Relaxed structures: P21/c BaO2H2(001) on Fm-3m Xe(111)

2 cells of BaO2H2(001) on 6 of Xe(111), with [010] along [1-21]; the film is strained by −3.1% and −3.8% in the plane and +3.4% along its normal. The learned potential PET-MAD placed the film on the substrate, for up to three pairs of terminations. DFT then relaxed up to 6 Å on each side of the interface, with the rest of the substrate held and the rest of the film rigid, and the same atoms of each slab alone.

The interface (32 Ba, 64 H, 64 O and 36 Xe atoms), relaxed in r2SCAN+rVV10:
196
Lattice="0 7.4966 0 -12.9845 0 0 0 0 51.84" pbc="T T F"
Xe -10.829 1.24 6.504
Xe -6.501 1.24 6.504
Xe -2.173 1.24 6.504
Xe -8.665 4.989 6.504
Xe -4.337 4.989 6.504
Xe -0.009 4.989 6.504
Xe -8.668 2.498 10.117
Xe -4.34 2.498 10.117
Xe -0.012 2.498 10.117
Xe -10.832 6.246 10.117
Xe -6.504 6.246 10.117
Xe -2.176 6.246 10.117
Xe -8.656 0 13.728
Xe -4.328 0 13.728
Xe 0 0 13.728
Xe -10.82 3.748 13.728
Xe -6.492 3.748 13.728
Xe -2.164 3.748 13.728
Xe -10.82 1.249 17.262
Xe -6.492 1.249 17.262
Xe -2.164 1.249 17.262
Xe -8.656 4.998 17.262
Xe -4.328 4.998 17.262
Xe 0 4.998 17.262
Xe -12.976 2.578 20.848
Xe -2.188 6.307 20.814
Xe -8.655 2.546 20.907
Xe -4.325 2.574 20.872
Xe -10.832 6.288 20.863
Xe -6.524 6.303 20.872
Xe -0.036 0.115 24.364
Xe -4.298 0.155 24.39
Xe -6.527 3.774 24.524
Xe -2.151 3.888 24.501
Xe -8.694 7.475 24.545
Xe -10.814 3.69 24.571
Ba -11.765 5.955 27.639
H -12.233 2.653 27.673
Ba -5.363 5.988 27.669
H -8.521 6.192 27.749
O -0.667 0.17 27.798
H -9.673 0.331 27.809
O -7.154 0.378 27.75
H -5.764 2.636 27.753
H -2.079 6.078 27.756
H -3.201 0.208 27.953
O -9.136 5.484 28.001
O -2.788 5.456 27.999
O -12.571 3.439 28.122
O -10.392 0.809 28.246
O -5.993 3.445 28.228
O -3.886 0.756 28.363
Ba -8.692 2.971 28.376
Ba -2.235 2.953 28.38
H -1.143 0.222 28.64
H -7.633 0.325 28.593
H -9.182 0.795 29.631
H -2.655 0.811 29.688
H -6.683 3.843 29.971
H -4.571 3.852 30.034
H -0.195 3.883 29.953
H -11.045 3.977 30.148
O -8.386 0.893 30.197
O -1.835 0.894 30.222
O -11.776 6.028 30.227
O -5.384 6.068 30.243
Ba -12.139 1.226 30.262
Ba -5.673 1.229 30.304
H -6.151 5.497 30.417
H -12.609 5.56 30.401
O -10.413 3.34 30.514
O -3.926 3.346 30.548
O -7.302 3.974 30.708
O -0.816 4.015 30.688
Ba -9.152 5.962 30.984
Ba -2.716 5.958 30.964
Ba -8.831 2.282 32.393
Ba -2.329 2.284 32.394
O -10.528 0.349 32.539
O -4.04 0.353 32.539
H -7.017 0.343 32.937
H -0.525 0.343 32.937
H -11.886 1.54 32.948
H -5.394 1.54 32.948
O -12.731 2.025 32.97
O -6.239 2.025 32.97
Ba -12.293 4.641 33.041
Ba -5.8 4.641 33.041
O -7.356 6.925 33.028
O -0.864 6.925 33.028
H -11.035 7.402 33.239
H -4.542 7.402 33.239
O -9.646 4.678 33.265
O -3.154 4.678 33.265
H -8.883 4.576 33.883
H -2.39 4.576 33.883
H -12.634 6.845 34.256
H -6.142 6.845 34.256
H -10.48 4.02 34.901
H -3.988 4.02 34.901
O -11.87 6.743 34.873
O -5.378 6.743 34.873
O -7.671 4.497 35.114
O -1.179 4.497 35.114
Ba -9.227 6.78 35.102
Ba -2.734 6.78 35.102
O -8.783 1.896 35.168
O -2.291 1.896 35.168
H -9.624 2.387 35.196
H -3.131 2.387 35.196
H -8.011 3.583 35.205
H -1.519 3.583 35.205
O -10.975 3.546 35.589
O -4.483 3.546 35.589
Ba -12.697 1.618 35.805
Ba -6.205 1.618 35.805
Ba -12.452 5.366 37.116
Ba -5.959 5.366 37.116
O -7.684 7.29 37.336
O -1.192 7.29 37.336
H -9.03 6.133 37.729
H -2.537 6.133 37.729
H -10.647 7.329 37.718
H -4.155 7.329 37.718
O -10.99 0.745 37.809
O -4.498 0.745 37.809
Ba -9.435 3.033 37.823
Ba -2.943 3.033 37.823
O -9.873 5.646 37.754
O -3.381 5.646 37.754
H -8.18 0.273 38.02
H -1.688 0.273 38.02
O -6.788 2.992 38.047
O -0.296 2.992 38.047
H -12.518 3.096 38.667
H -6.025 3.096 38.667
H -9.777 0.828 39.036
H -3.285 0.828 39.036
O -9.014 0.932 39.655
O -2.522 0.932 39.655
H -7.623 3.652 39.687
H -1.131 3.652 39.687
Ba -12.863 0.892 39.884
Ba -6.371 0.892 39.884
O -11.306 3.172 39.892
O -4.813 3.172 39.892
H -11.637 4.088 39.987
H -5.145 4.088 39.987
H -6.766 5.285 39.974
H -0.274 5.285 39.974
O -12.418 5.776 39.951
O -5.926 5.776 39.951
O -8.116 4.104 40.39
O -1.624 4.104 40.39
Ba -9.823 6.046 40.531
Ba -3.331 6.046 40.531
Ba -9.45 2.217 41.951
Ba -2.958 2.217 41.951
O -11.355 0.255 42.23
O -4.863 0.255 42.23
O -8.245 7.143 42.366
O -1.753 7.143 42.366
H -12.492 1.916 42.517
H -6 1.916 42.517
Ba -6.513 5.022 42.637
Ba -0.021 5.022 42.637
O -6.812 2.383 42.742
O -0.32 2.383 42.742
O -10.303 4.647 42.706
O -3.811 4.647 42.706
H -12.035 0.194 42.912
H -5.543 0.194 42.912
H -7.629 0.123 42.951
H -1.137 0.123 42.951
H -9.492 4.599 43.256
H -3 4.599 43.256
H -11.005 3.992 44.3
H -4.513 3.992 44.3
O -8.271 4.634 44.646
O -1.779 4.634 44.646
Ba -10.068 6.723 44.565
Ba -3.576 6.723 44.565
O -12.715 7.222 44.765
O -6.223 7.222 44.765
O -9.435 1.708 44.91
O -2.942 1.708 44.91
H -8.981 4.169 45.114
H -2.489 4.169 45.114
H -10.073 2.385 45.191
H -3.58 2.385 45.191
O -11.428 4.025 45.172
O -4.936 4.025 45.172
H -6.717 6.478 45.152
H -0.224 6.478 45.152
Ba -6.84 2.301 45.31
Ba -0.348 2.301 45.31

The strained slab of P21/c BaO2H2(001) alone (32 Ba, 64 H and 64 O atoms), relaxed in r2SCAN+rVV10:
160
Lattice="0 7.4966 0 -12.9845 0 0 0 0 30.72" pbc="T T F"
Ba -11.822 5.998 6.527
Ba -5.324 5.999 6.529
H -12.274 2.659 6.581
H -5.797 2.66 6.582
H -8.564 6.131 6.624
H -2.072 6.126 6.626
O -7.151 0.313 6.66
O -0.678 0.293 6.657
H -9.685 0.287 6.762
H -3.18 0.283 6.777
O -9.228 5.469 6.878
O -2.735 5.461 6.876
O -12.544 3.467 7.038
O -6.054 3.472 7.04
O -10.393 0.789 7.19
O -3.891 0.778 7.209
Ba -8.721 2.965 7.275
Ba -2.225 2.96 7.275
H -7.648 0.277 7.492
H -1.156 0.27 7.5
H -9.177 0.799 8.546
H -2.675 0.801 8.557
H -6.698 3.878 8.841
H -0.203 3.881 8.845
H -11.069 3.935 8.991
H -4.577 3.927 8.986
O -8.375 0.889 9.104
O -1.869 0.889 9.109
O -11.834 6.056 9.1
O -5.347 6.055 9.103
Ba -12.161 1.237 9.171
Ba -5.673 1.236 9.169
H -12.639 5.549 9.295
H -6.148 5.54 9.294
O -3.94 3.348 9.428
O -10.433 3.351 9.428
O -7.312 3.989 9.586
O -0.82 3.994 9.586
Ba -9.194 5.958 9.868
Ba -2.704 5.958 9.867
Ba -8.838 2.276 11.287
Ba -2.346 2.276 11.288
O -10.544 0.341 11.432
O -4.052 0.341 11.432
H -7.029 0.331 11.83
H -0.537 0.331 11.83
H -11.898 1.529 11.841
H -5.406 1.529 11.841
O -12.743 2.014 11.863
O -6.25 2.014 11.863
Ba -12.305 4.63 11.934
Ba -5.812 4.63 11.934
O -7.368 6.914 11.921
O -0.876 6.914 11.921
H -11.047 7.391 12.132
H -4.554 7.391 12.132
O -9.658 4.667 12.158
O -3.166 4.667 12.158
H -8.895 4.565 12.777
H -2.402 4.565 12.777
H -12.646 6.834 13.149
H -6.154 6.834 13.149
H -10.492 4.009 13.794
H -4 4.009 13.794
O -11.882 6.731 13.767
O -5.39 6.731 13.767
O -7.683 4.486 14.007
O -1.191 4.486 14.007
Ba -9.238 6.769 13.995
Ba -2.746 6.769 13.995
O -8.795 1.885 14.061
O -2.303 1.885 14.061
H -9.636 2.376 14.089
H -3.143 2.376 14.089
H -8.023 3.572 14.098
H -1.531 3.572 14.098
O -10.987 3.535 14.482
O -4.495 3.535 14.482
Ba -12.709 1.607 14.698
Ba -6.217 1.607 14.698
Ba -12.464 5.355 16.009
Ba -5.971 5.355 16.009
O -7.696 7.279 16.229
O -1.204 7.279 16.229
O -9.885 5.635 16.647
O -3.393 5.635 16.647
H -9.042 6.122 16.622
H -2.549 6.122 16.622
H -10.659 7.318 16.611
H -4.167 7.318 16.611
O -11.002 0.734 16.702
O -4.51 0.734 16.702
Ba -9.447 3.022 16.716
Ba -2.955 3.022 16.716
H -8.192 0.262 16.914
H -1.7 0.262 16.914
O -6.8 2.981 16.94
O -0.308 2.981 16.94
H -12.53 3.085 17.56
H -6.037 3.085 17.56
H -9.789 0.817 17.929
H -3.297 0.817 17.929
O -9.026 0.92 18.549
O -2.534 0.92 18.549
H -7.635 3.641 18.58
H -1.143 3.641 18.58
Ba -12.875 0.88 18.777
Ba -6.383 0.88 18.777
O -11.317 3.161 18.785
O -4.825 3.161 18.785
O -12.43 5.765 18.845
O -5.938 5.765 18.845
H -11.649 4.077 18.881
H -5.157 4.077 18.881
H -6.778 5.274 18.867
H -0.286 5.274 18.867
O -8.128 4.093 19.283
O -1.635 4.093 19.283
Ba -9.835 6.035 19.424
Ba -3.343 6.035 19.424
Ba -9.462 2.205 20.844
Ba -2.97 2.205 20.844
O -11.367 0.243 21.123
O -4.875 0.243 21.123
O -8.257 7.131 21.259
O -1.765 7.131 21.259
H -12.504 1.905 21.411
H -6.012 1.905 21.411
Ba -6.525 5.011 21.53
Ba -0.033 5.011 21.53
O -6.824 2.372 21.636
O -0.332 2.372 21.636
O -10.315 4.636 21.599
O -3.823 4.636 21.599
H -7.641 0.112 21.844
H -1.149 0.112 21.844
H -12.047 0.183 21.805
H -5.555 0.183 21.805
H -9.504 4.588 22.149
H -3.012 4.588 22.149
H -11.017 3.981 23.193
H -4.525 3.981 23.193
O -8.283 4.623 23.539
O -1.791 4.623 23.539
Ba -10.08 6.712 23.458
Ba -3.588 6.712 23.458
O -12.727 7.211 23.658
O -6.234 7.211 23.658
O -9.447 1.697 23.803
O -2.954 1.697 23.803
H -8.993 4.158 24.007
H -2.501 4.158 24.007
H -6.728 6.467 24.045
H -0.236 6.467 24.045
H -10.084 2.374 24.084
H -3.592 2.374 24.084
O -11.44 4.014 24.066
O -4.948 4.014 24.066
Ba -6.852 2.29 24.203
Ba -0.36 2.29 24.203
